Relaxed surfaces of CsRb2Sb2Cl9 (P-3m1)

Miller indices refer to the conventional cell with roughly a = 7.7 Å, c = 9.4 Å. A slab's termination, or an adsorbate's site, needn't be the most stable one. Unless it was free, the lattice is the bulk crystal's, which may come from another functional.

A (0001) slab (18 Cl, 2 Cs, 4 Rb and 4 Sb atoms), relaxed in r2SCAN+rVV10 with the first 10 atoms held:
28
Lattice="7.4348 0 0 -3.7174 6.4387 0 0 0 31.7624" pbc="T T F"
Sb 3.717 2.146 13.09
Rb 0 4.292 14.37
Cl 1.904 1.099 14.463
Cl 5.531 1.099 14.463
Cl 3.717 4.24 14.463
Cl 0 2.199 17.299
Cl -1.813 5.339 17.299
Cl 1.813 5.339 17.299
Rb 3.717 2.146 17.392
Sb 0 4.292 18.673
Cl 0 2.16 8.19
Cl -1.847 5.359 8.19
Cl 1.847 5.359 8.19
Rb 3.717 2.146 8.647
Sb 0 4.292 9.475
Cl -1.846 3.227 11.33
Cl 1.846 3.227 11.33
Cl 0 6.424 11.33
Cs 0 0 11.352
Cs 0 0 20.411
Cl 3.717 0.015 20.433
Cl 1.872 3.212 20.433
Cl 5.563 3.212 20.433
Sb 3.717 2.146 22.288
Rb 0 4.292 23.116
Cl 1.871 1.08 23.572
Cl 5.564 1.08 23.572
Cl 3.717 4.279 23.572

A (10-10) slab (18 Cl, 2 Cs, 4 Rb and 4 Sb atoms), relaxed in r2SCAN+rVV10 with the first 9 atoms held:
28
Lattice="7.4348 0 0 0 9.1094 0 0 0 28.1581" pbc="T T F"
Cl 1.813 3.136 12.43
Cl 5.621 3.136 12.43
Cl 0 0 13.529
Cs 3.717 0 13.529
Cl 1.813 5.973 14.629
Cl 5.621 5.973 14.629
Rb 0 3.044 15.676
Cl 3.717 3.136 15.728
Sb 0 7.346 15.676
Cl 1.931 5.789 8.449
Cl 5.504 5.789 8.449
Sb 3.717 7.351 9.075
Cl 0 3.143 9.317
Rb 3.717 3.097 9.681
Cl 1.928 0.047 10.272
Cl 5.507 0.047 10.272
Sb 0 1.74 11.336
Cl 3.717 6.326 11.273
Rb 0 6.162 11.355
Cl 1.871 9.096 16.721
Cl 5.564 9.096 16.721
Rb 3.717 6.044 17.535
Cl 0 6.014 17.826
Sb 3.717 1.726 17.933
Cl 1.873 3.158 18.852
Cl 5.561 3.158 18.852
Cs 0 0.207 19.698
Cl 3.717 9.064 19.964

A (10-11) slab (18 Cl, 2 Cs, 4 Rb and 4 Sb atoms), relaxed in r2SCAN+rVV10 with the first 12 atoms held:
28
Lattice="7.4348 0 0 3.7174 11.1552 0 0 0 26.8958" pbc="T T F"
Sb 3.717 4.76 11.554
Cl 5.531 10.635 11.732
Cl 9.339 10.635 11.732
Cl 3.717 2.43 12.471
Rb 7.435 2.476 12.567
Cl 5.576 5.581 13.448
Cl 9.293 5.581 13.448
Rb 3.717 8.686 14.328
Cl 7.435 8.731 14.425
Cl 1.813 0.527 15.164
Cl 5.621 0.527 15.164
Sb 7.435 6.401 15.342
Cl 8.853 9.615 8.564
Cl 7.262 1.339 9.298
Rb 3.666 1.256 9.453
Cl 5.537 4.233 9.938
Cl 1.866 4.148 9.992
Sb 3.53 10.11 9.998
Cs 7.373 7.463 10.97
Cl 3.573 7.562 11.016
Cl 7.29 3.6 15.88
Cs 3.656 3.699 15.926
Sb 7.247 1.051 16.898
Cl 5.583 7.013 16.904
Cl 9.254 6.928 16.958
Rb 7.383 9.906 17.443
Cl 3.545 9.823 17.598
Cl 5.135 1.546 18.331

A (10-12) slab (27 Cl, 3 Cs, 6 Rb and 6 Sb atoms), relaxed in r2SCAN+rVV10 with the first 20 atoms held:
42
Lattice="7.4348 0 0 0 15.7737 0 0 0 27.6683" pbc="T T F"
Cl 1.904 2.552 11.908
Cl 5.531 2.552 11.908
Cl 1.859 7.889 11.975
Cl 5.576 7.889 11.975
Cl 1.813 13.226 12.041
Cl 5.621 13.226 12.041
Sb 3.717 2.49 13.634
Cl 3.717 15.761 13.722
Rb 0 -0.001 13.828
Cs 0 5.261 13.834
Cl 3.717 5.261 13.834
Rb 0 10.523 13.84
Cl 3.717 10.534 13.946
Sb 3.717 8.031 14.034
Cl 1.813 13.069 15.627
Cl 5.621 13.069 15.627
Cl 1.859 2.633 15.693
Cl 5.576 2.633 15.693
Cl 1.904 7.97 15.76
Cl 5.531 7.97 15.76
Cl 1.891 7.521 8.232
Cl 5.534 7.465 8.23
Cl 5.133 13.306 8.715
Sb 7.42 7.657 9.79
Cl 0.012 5.236 10.21
Sb 7.248 13.294 10.226
Cs 3.648 10.49 10.273
Cl 7.264 0.03 10.395
Rb 3.709 5.497 10.399
Cl 7.266 10.607 10.363
Rb 3.646 15.594 10.5
Rb 3.646 10.701 17.168
Rb 3.709 5.024 17.269
Cl 7.264 10.492 17.273
Cl 7.266 15.688 17.305
Cs 3.648 0.031 17.396
Sb 7.248 13.002 17.442
Cl 0.012 5.286 17.458
Sb 7.42 2.864 17.878
Cl 5.133 12.99 18.954
Cl 1.891 3 19.436
Cl 5.534 3.056 19.438

A (11-20) slab (27 Cl, 3 Cs, 6 Rb and 6 Sb atoms), relaxed in r2SCAN+rVV10 with the first 20 atoms held:
42
Lattice="9.1094 0 0 0 12.8774 0 0 0 27.5321" pbc="T T F"
Cl 0 3.219 11.907
Cl 3.136 5.339 11.862
Cl 5.973 7.538 11.862
Cl 0 9.658 11.907
Cl 5.973 1.099 11.953
Cl 3.136 11.778 11.953
Cl 0 0 13.766
Rb 3.044 2.146 13.766
Sb 7.346 2.146 13.766
Cl 5.973 4.24 13.766
Cs 0 6.439 13.766
Cl 3.136 8.637 13.766
Sb 1.763 10.731 13.766
Rb 6.066 10.731 13.766
Cl 5.973 1.099 15.579
Cl 0 3.219 15.625
Cl 0 9.658 15.625
Cl 3.136 11.778 15.579
Cl 3.136 5.339 15.67
Cl 5.973 7.538 15.67
Cl 5.784 8.016 8.133
Cl 8.949 10.059 8.266
Cl 3.512 5.429 8.486
Sb 7.409 8.764 9.827
Sb 1.925 4.357 9.988
Cl 0.354 6.488 10.122
Cl 3.318 2.275 10.28
Rb 3.146 8.54 10.288
Cl 6.101 10.781 10.283
Cs 0.048 12.812 10.287
Rb 6.162 4.665 10.454
Rb 6.162 4.665 17.079
Rb 3.146 8.54 17.244
Cl 6.101 10.781 17.249
Cs 0.048 12.812 17.245
Cl 3.318 2.275 17.252
Cl 0.354 6.488 17.41
Sb 1.925 4.357 17.544
Sb 7.409 8.764 17.705
Cl 3.512 5.429 19.046
Cl 8.949 10.059 19.267
Cl 5.784 8.016 19.399

A (10-10) slab (36 Cl, 4 Cs, 8 Rb and 8 Sb atoms), relaxed in r2SCAN+rVV10 with the first 24 atoms held:
56
Lattice="7.4348 0 0 0 18.2188 0 0 0 29.2574" pbc="T T F"
Cl 3.717 5.973 12.43
Cl 3.717 15.082 12.43
Sb 0 1.763 12.482
Rb 0 6.066 12.482
Sb 0 10.873 12.482
Rb 0 15.175 12.482
Cl 1.813 3.136 13.529
Cl 5.621 3.136 13.529
Cl 1.813 12.246 13.529
Cl 5.621 12.246 13.529
Cl 0 0 14.629
Cs 3.717 0 14.629
Cl 0 9.109 14.629
Cs 3.717 9.109 14.629
Cl 1.813 5.973 15.728
Cl 5.621 5.973 15.728
Cl 1.813 15.082 15.728
Cl 5.621 15.082 15.728
Rb 0 3.044 16.775
Cl 3.717 3.136 16.827
Sb 0 7.346 16.775
Rb 0 12.153 16.775
Cl 3.717 12.246 16.827
Sb 0 16.456 16.775
Cl 3.717 0.104 8.235
Cs 0 17.98 8.446
Cl 1.886 15.071 9.292
Cl 5.549 15.071 9.292
Cl 1.923 5.658 9.577
Cl 5.512 5.658 9.577
Sb 3.717 16.496 10.231
Cl 0 2.934 10.258
Sb 3.717 7.177 10.321
Cl 0 12.321 10.457
Rb 3.717 2.853 10.568
Rb 3.717 12.248 10.744
Cl 1.923 9.012 11.497
Cl 5.511 9.012 11.497
Cl 1.855 18.196 11.472
Cl 5.58 18.196 11.472
Cl 1.923 0.097 17.761
Cl 5.511 0.097 17.761
Cl 1.855 9.132 17.785
Cl 5.58 9.132 17.785
Rb 3.717 15.081 18.513
Rb 3.717 6.257 18.689
Cl 0 15.008 18.8
Sb 3.717 1.932 18.936
Cl 0 6.175 18.999
Sb 3.717 10.833 19.026
Cl 1.923 3.451 19.68
Cl 5.512 3.451 19.68
Cl 1.886 12.257 19.965
Cl 5.549 12.257 19.965
Cs 0 9.348 20.812
Cl 3.717 9.005 21.022

A (0001) slab (27 Cl, 3 Cs, 6 Rb and 6 Sb atoms), relaxed in r2SCAN+rVV10 with the first 14 atoms held:
42
Lattice="7.4348 0 0 -3.7174 6.4387 0 0 0 40.8718" pbc="T T F"
Cl 0 2.199 17.299
Cl -1.813 5.339 17.299
Cl 1.813 5.339 17.299
Rb 3.717 2.146 17.392
Sb 0 4.292 18.673
Cs 0 0 20.436
Cl 3.717 0 20.436
Cl -1.859 3.219 20.436
Cl 1.859 3.219 20.436
Sb 3.717 2.146 22.199
Rb 0 4.292 23.48
Cl 1.904 1.099 23.572
Cl 5.531 1.099 23.572
Cl 3.717 4.24 23.572
Cl 0 2.16 8.19
Cl -1.847 5.359 8.19
Cl 1.847 5.359 8.19
Rb 3.717 2.146 8.647
Sb 0 4.292 9.475
Cl -1.846 3.227 11.33
Cl 1.846 3.227 11.33
Cl 0 6.424 11.33
Cs 0 0 11.352
Sb 3.717 2.146 13.09
Rb 0 4.292 14.37
Cl 1.904 1.099 14.463
Cl 5.531 1.099 14.463
Cl 3.717 4.24 14.463
Cl 0 2.199 26.409
Cl -1.813 5.339 26.409
Cl 1.813 5.339 26.409
Rb 3.717 2.146 26.502
Sb 0 4.292 27.782
Cs 0 0 29.52
Cl 3.717 0.015 29.542
Cl 1.872 3.212 29.542
Cl 5.563 3.212 29.542
Sb 3.717 2.146 31.397
Rb 0 4.292 32.225
Cl 1.871 1.08 32.682
Cl 5.564 1.08 32.682
Cl 3.717 4.279 32.682
